Relaxed surfaces of MnPd3Ge2 (Pnma)

Miller indices refer to the conventional cell with roughly a = 7.0 Å, b = 3.2 Å, c = 16.6 Å. A slab's termination, or an adsorbate's site, needn't be the most stable one. Unless it was free, the lattice is the bulk crystal's, which may come from another functional.

A (111) slab with H added as an adsorbate (24 Ge, 1 H, 12 Mn and 36 Pd atoms, net moment 46.7 μB), relaxed in RPBE with the first 43 atoms held:
73
Lattice="7.7054 0 0 1.3413 16.9949 0 0 0 22.6163" pbc="T T F"
Mn 6.929 5.946 6.132
Pd 4.59 12.415 6.358
Pd 6.725 16.889 6.367
Ge 4.241 6.169 6.499
Pd 5.203 3.836 6.648
Pd 2.209 10.464 6.645
Pd 3.86 16.574 6.626
Ge 5.561 14.693 6.703
Ge 3.818 1.773 6.935
Ge 0.673 8.434 6.883
Pd 6.991 10.55 7.004
Ge 1.409 16.886 7.024
Mn 2.481 4.356 7.082
Ge 4.547 10.027 7.246
Mn 2.83 14.155 7.343
Ge 7.639 3.808 7.357
Pd 5.893 7.9 7.56
Ge 8.645 12.313 7.717
Pd 1.477 1.884 7.964
Pd 2.974 7.972 7.96
Pd 7.874 14.748 7.966
Pd 6.267 1.721 8.336
Pd 0.647 6.179 8.375
Mn 6.074 12.672 8.539
Mn 5.705 5.429 8.801
Pd 3.341 11.872 8.946
Pd 5.487 16.223 9.007
Pd 3.803 3.259 9.235
Ge 3.037 5.758 9.339
Pd 0.967 9.984 9.321
Pd 2.507 16.109 9.263
Pd 5.69 10.095 9.616
Ge 4.18 14.174 9.774
Mn 1.159 3.86 9.947
Ge 7.114 7.941 9.876
Ge 7.768 16.433 9.994
Ge 2.62 1.064 10.122
Ge 3.274 9.556 10.24
Mn 1.524 13.637 10.17
Ge 6.208 3.323 10.343
Pd 4.698 7.403 10.5
Ge 7.35 11.739 10.778
Pd 6.585 14.238 10.882
Pd 1.741 7.495 10.823
Pd 0.175 1.385 10.854
Pd 4.903 1.269 11.103
Pd 7.04 5.624 11.2
Mn 4.689 12.076 11.313
Mn 4.296 4.832 11.57
Pd 2.047 11.336 11.731
Pd 4.119 15.772 11.78
Pd 2.499 2.755 12.141
Pd 7.429 9.566 12.176
Pd 8.915 15.609 12.15
Ge 1.714 5.184 12.444
Pd 4.497 9.601 12.533
Mn 7.53 3.339 12.779
Ge 5.862 7.5 12.843
Ge 2.749 13.693 12.769
Mn 7.909 13.139 13.033
Ge 1.274 0.613 13.091
Pd 3.431 6.902 13.216
Ge 2.03 9.056 13.22
Ge 6.573 15.719 13.183
Ge 4.839 2.792 13.383
Pd 6.531 0.909 13.496
Pd 8.187 7.059 13.47
Pd 5.182 13.661 13.474
Ge 6.139 11.333 13.629
Pd 3.665 0.608 13.739
Pd 5.693 5.146 13.764
Mn 3.457 11.544 13.98
H 4.116 5.749 14.358

A (111) slab with H added as an adsorbate (24 Ge, 1 H, 12 Mn and 36 Pd atoms, net moment 46.1 μB), relaxed in RPBE with the first 43 atoms held:
73
Lattice="7.7054 0 0 1.3413 16.9949 0 0 0 22.6163" pbc="T T F"
Mn 6.929 5.946 6.132
Pd 4.59 12.415 6.358
Pd 6.725 16.889 6.367
Ge 4.241 6.169 6.499
Pd 5.203 3.836 6.648
Pd 2.209 10.464 6.645
Pd 3.86 16.574 6.626
Ge 5.561 14.693 6.703
Ge 3.818 1.773 6.935
Ge 0.673 8.434 6.883
Pd 6.991 10.55 7.004
Ge 1.409 16.886 7.024
Mn 2.481 4.356 7.082
Ge 4.547 10.027 7.246
Mn 2.83 14.155 7.343
Ge 7.639 3.808 7.357
Pd 5.893 7.9 7.56
Ge 8.645 12.313 7.717
Pd 1.477 1.884 7.964
Pd 2.974 7.972 7.96
Pd 7.874 14.748 7.966
Pd 6.267 1.721 8.336
Pd 0.647 6.179 8.375
Mn 6.074 12.672 8.539
Mn 5.705 5.429 8.801
Pd 3.341 11.872 8.946
Pd 5.487 16.223 9.007
Pd 3.803 3.259 9.235
Ge 3.037 5.758 9.339
Pd 0.967 9.984 9.321
Pd 2.507 16.109 9.263
Pd 5.69 10.095 9.616
Ge 4.18 14.174 9.774
Mn 1.159 3.86 9.947
Ge 7.114 7.941 9.876
Ge 7.768 16.433 9.994
Ge 2.62 1.064 10.122
Ge 3.274 9.556 10.24
Mn 1.524 13.637 10.17
Ge 6.208 3.323 10.343
Pd 4.698 7.403 10.5
Ge 7.35 11.739 10.778
Pd 6.585 14.238 10.882
Pd 1.713 7.516 10.811
Pd 0.166 1.405 10.867
Pd 4.904 1.267 11.093
Pd 7.055 5.621 11.145
Mn 4.684 12.068 11.315
Mn 4.321 4.829 11.563
Pd 2.036 11.324 11.743
Pd 4.124 15.783 11.776
Pd 2.527 2.742 12.123
Pd 7.415 9.523 12.164
Pd 8.917 15.615 12.152
Ge 1.77 5.181 12.352
Pd 4.497 9.599 12.559
Ge 2.751 13.692 12.753
Mn 7.627 3.351 12.875
Ge 5.852 7.475 12.865
Mn 7.906 13.141 13.032
Ge 1.265 0.622 13.091
Pd 3.438 6.903 13.126
Ge 2.026 9.026 13.198
Ge 6.569 15.728 13.178
Ge 4.831 2.811 13.359
Pd 6.512 0.924 13.474
Pd 8.194 7.013 13.463
Pd 5.183 13.665 13.47
Ge 6.148 11.333 13.618
Pd 3.656 0.615 13.747
Pd 5.825 5.108 13.789
Mn 3.461 11.554 13.984
H 7.282 4.349 14.344

A (111) slab with H added as an adsorbate (24 Ge, 1 H, 12 Mn and 36 Pd atoms, net moment 46.1 μB), relaxed in RPBE with the first 43 atoms held:
73
Lattice="7.7054 0 0 1.3413 16.9949 0 0 0 22.6163" pbc="T T F"
Mn 6.929 5.946 6.132
Pd 4.59 12.415 6.358
Pd 6.725 16.889 6.367
Ge 4.241 6.169 6.499
Pd 5.203 3.836 6.648
Pd 2.209 10.464 6.645
Pd 3.86 16.574 6.626
Ge 5.561 14.693 6.703
Ge 3.818 1.773 6.935
Ge 0.673 8.434 6.883
Pd 6.991 10.55 7.004
Ge 1.409 16.886 7.024
Mn 2.481 4.356 7.082
Ge 4.547 10.027 7.246
Mn 2.83 14.155 7.343
Ge 7.639 3.808 7.357
Pd 5.893 7.9 7.56
Ge 8.645 12.313 7.717
Pd 1.477 1.884 7.964
Pd 2.974 7.972 7.96
Pd 7.874 14.748 7.966
Pd 6.267 1.721 8.336
Pd 0.647 6.179 8.375
Mn 6.074 12.672 8.539
Mn 5.705 5.429 8.801
Pd 3.341 11.872 8.946
Pd 5.487 16.223 9.007
Pd 3.803 3.259 9.235
Ge 3.037 5.758 9.339
Pd 0.967 9.984 9.321
Pd 2.507 16.109 9.263
Pd 5.69 10.095 9.616
Ge 4.18 14.174 9.774
Mn 1.159 3.86 9.947
Ge 7.114 7.941 9.876
Ge 7.768 16.433 9.994
Ge 2.62 1.064 10.122
Ge 3.274 9.556 10.24
Mn 1.524 13.637 10.17
Ge 6.208 3.323 10.343
Pd 4.698 7.403 10.5
Ge 7.35 11.739 10.778
Pd 6.585 14.238 10.882
Pd 1.72 7.501 10.788
Pd 0.178 1.392 10.852
Pd 4.902 1.269 11.112
Pd 7.048 5.63 11.173
Mn 4.69 12.078 11.322
Mn 4.319 4.825 11.577
Pd 2.024 11.29 11.786
Pd 4.169 15.797 11.774
Pd 7.424 9.455 12.11
Pd 1.233 15.627 12.145
Pd 2.518 2.749 12.151
Ge 1.749 5.187 12.392
Pd 4.48 9.625 12.583
Ge 2.804 13.681 12.592
Mn 7.562 3.348 12.772
Ge 5.835 7.481 12.888
Mn 7.916 13.191 13.013
Ge 1.29 0.616 13.094
Pd 3.402 6.95 13.106
Ge 2.017 9.056 13.221
Ge 6.596 15.723 13.208
Ge 4.838 2.806 13.408
Pd 6.541 0.925 13.486
Pd 8.181 7.022 13.483
Ge 6.215 11.345 13.483
Pd 5.181 13.716 13.622
Pd 3.678 0.612 13.764
Pd 5.8 5.087 13.759
Mn 3.498 11.68 14.053
H 4.257 12.934 15.025

A (111) slab with OH added as an adsorbate (24 Ge, 1 H, 12 Mn, 1 O and 36 Pd atoms, net moment 46.1 μB), relaxed in RPBE with the first 43 atoms held:
74
Lattice="7.7054 0 0 1.3413 16.9949 0 0 0 22.6163" pbc="T T F"
Mn 6.929 5.946 6.132
Pd 4.59 12.415 6.358
Pd 6.725 16.889 6.367
Ge 4.241 6.169 6.499
Pd 5.203 3.836 6.648
Pd 2.209 10.464 6.645
Pd 3.86 16.574 6.626
Ge 5.561 14.693 6.703
Ge 3.818 1.773 6.935
Ge 0.673 8.434 6.883
Pd 6.991 10.55 7.004
Ge 1.409 16.886 7.024
Mn 2.481 4.356 7.082
Ge 4.547 10.027 7.246
Mn 2.83 14.155 7.343
Ge 7.639 3.808 7.357
Pd 5.893 7.9 7.56
Ge 8.645 12.313 7.717
Pd 1.477 1.884 7.964
Pd 2.974 7.972 7.96
Pd 7.874 14.748 7.966
Pd 6.267 1.721 8.336
Pd 0.647 6.179 8.375
Mn 6.074 12.672 8.539
Mn 5.705 5.429 8.801
Pd 3.341 11.872 8.946
Pd 5.487 16.223 9.007
Pd 3.803 3.259 9.235
Ge 3.037 5.758 9.339
Pd 0.967 9.984 9.321
Pd 2.507 16.109 9.263
Pd 5.69 10.095 9.616
Ge 4.18 14.174 9.774
Mn 1.159 3.86 9.947
Ge 7.114 7.941 9.876
Ge 7.768 16.433 9.994
Ge 2.62 1.064 10.122
Ge 3.274 9.556 10.24
Mn 1.524 13.637 10.17
Ge 6.208 3.323 10.343
Pd 4.698 7.403 10.5
Ge 7.35 11.739 10.778
Pd 6.585 14.238 10.882
Pd 1.709 7.511 10.788
Pd 0.176 1.388 10.855
Pd 4.904 1.272 11.11
Pd 7.043 5.626 11.17
Mn 4.668 12.058 11.335
Mn 4.318 4.821 11.573
Pd 2.032 11.306 11.775
Pd 4.154 15.823 11.767
Pd 2.519 2.745 12.148
Pd 7.403 9.509 12.156
Pd 8.934 15.616 12.152
Ge 1.749 5.18 12.383
Pd 4.479 9.632 12.583
Ge 2.796 13.67 12.633
Mn 7.56 3.348 12.775
Ge 5.835 7.49 12.882
Mn 7.921 13.163 13.024
Ge 1.278 0.622 13.101
Pd 3.403 6.94 13.096
Ge 2.008 9.035 13.173
Ge 6.578 15.747 13.162
Ge 4.836 2.812 13.413
Pd 6.535 0.927 13.495
Pd 8.174 7.015 13.471
Pd 5.191 13.684 13.451
Ge 6.175 11.349 13.558
Pd 3.668 0.624 13.771
Pd 5.795 5.092 13.756
Mn 3.438 11.61 14.171
O 3.002 11.617 15.954
H 3.483 12.163 16.594

A (111) slab (24 Ge, 12 Mn and 36 Pd atoms, net moment 46.4 μB), relaxed in RPBE with the first 43 atoms held:
72
Lattice="7.7054 0 0 1.3413 16.9949 0 0 0 22.6163" pbc="T T F"
Mn 6.929 5.946 6.132
Pd 4.59 12.415 6.358
Pd 6.725 16.889 6.367
Ge 4.241 6.169 6.499
Pd 5.203 3.836 6.648
Pd 2.209 10.464 6.645
Pd 3.86 16.574 6.626
Ge 5.561 14.693 6.703
Ge 3.818 1.773 6.935
Ge 0.673 8.434 6.883
Pd 6.991 10.55 7.004
Ge 1.409 16.886 7.024
Mn 2.481 4.356 7.082
Ge 4.547 10.027 7.246
Mn 2.83 14.155 7.343
Ge 7.639 3.808 7.357
Pd 5.893 7.9 7.56
Ge 8.645 12.313 7.717
Pd 1.477 1.884 7.964
Pd 2.974 7.972 7.96
Pd 7.874 14.748 7.966
Pd 6.267 1.721 8.336
Pd 0.647 6.179 8.375
Mn 6.074 12.672 8.539
Mn 5.705 5.429 8.801
Pd 3.341 11.872 8.946
Pd 5.487 16.223 9.007
Pd 3.803 3.259 9.235
Ge 3.037 5.758 9.339
Pd 0.967 9.984 9.321
Pd 2.507 16.109 9.263
Pd 5.69 10.095 9.616
Ge 4.18 14.174 9.774
Mn 1.159 3.86 9.947
Ge 7.114 7.941 9.876
Ge 7.768 16.433 9.994
Ge 2.62 1.064 10.122
Ge 3.274 9.556 10.24
Mn 1.524 13.637 10.17
Ge 6.208 3.323 10.343
Pd 4.698 7.403 10.5
Ge 7.35 11.739 10.778
Pd 6.585 14.238 10.882
Pd 1.716 7.514 10.793
Pd 0.177 1.388 10.852
Pd 4.903 1.275 11.108
Pd 7.048 5.625 11.169
Mn 4.686 12.072 11.317
Mn 4.316 4.823 11.577
Pd 2.041 11.327 11.736
Pd 4.12 15.772 11.784
Pd 2.516 2.75 12.149
Pd 7.417 9.536 12.167
Pd 8.912 15.615 12.153
Ge 1.746 5.185 12.398
Pd 4.496 9.599 12.552
Mn 7.558 3.341 12.77
Ge 2.745 13.693 12.772
Ge 5.847 7.475 12.871
Mn 7.906 13.138 13.032
Ge 1.274 0.611 13.092
Pd 3.402 6.947 13.112
Ge 2.013 9.064 13.228
Ge 6.569 15.724 13.178
Ge 4.83 2.807 13.413
Pd 6.529 0.924 13.494
Pd 8.184 7.035 13.468
Pd 5.184 13.661 13.472
Ge 6.141 11.329 13.626
Pd 3.665 0.61 13.747
Pd 5.8 5.085 13.757
Mn 3.458 11.55 13.984
